Relaxed point defects in WNiIr (P21/m)

Each is one defect in a periodic cell, named by the atoms that it adds and removes. Nearby atoms may have rearranged, and its site needn't be the most stable one. Unless it was free, the lattice is the bulk crystal's, which may come from another functional.

One interstitial O atom (Ir6Ni6OW6), relaxed in r2SCAN with the lattice free:
19
Lattice="-2.3186 4.4906 4.0685 4.6548 4.475 -0.011 -0.0215 -0.0253 -8.0836" pbc="T T T"
W 0.381 1.141 -7.34
Ir 2.668 5.573 -6.066
Ni 0.397 0.956 -4.785
W 1.909 3.357 -4.848
Ni 0.364 5.619 -4.643
O -0.351 1.902 -3.42
Ni -0.357 3.706 -3.366
W 2.617 5.445 -3.265
Ir 1.936 3.286 -2.014
Ir 0.381 5.626 -1.95
Ir 1.954 7.823 -2.05
Ir 0.426 0.965 -1.84
W -0.411 3.385 -0.731
Ni 2.692 5.602 -0.605
Ni 1.972 3.334 0.598
Ni 1.957 7.792 0.615
W 0.442 5.57 0.799
Ir -0.316 3.334 2.017
W 1.875 7.762 3.284
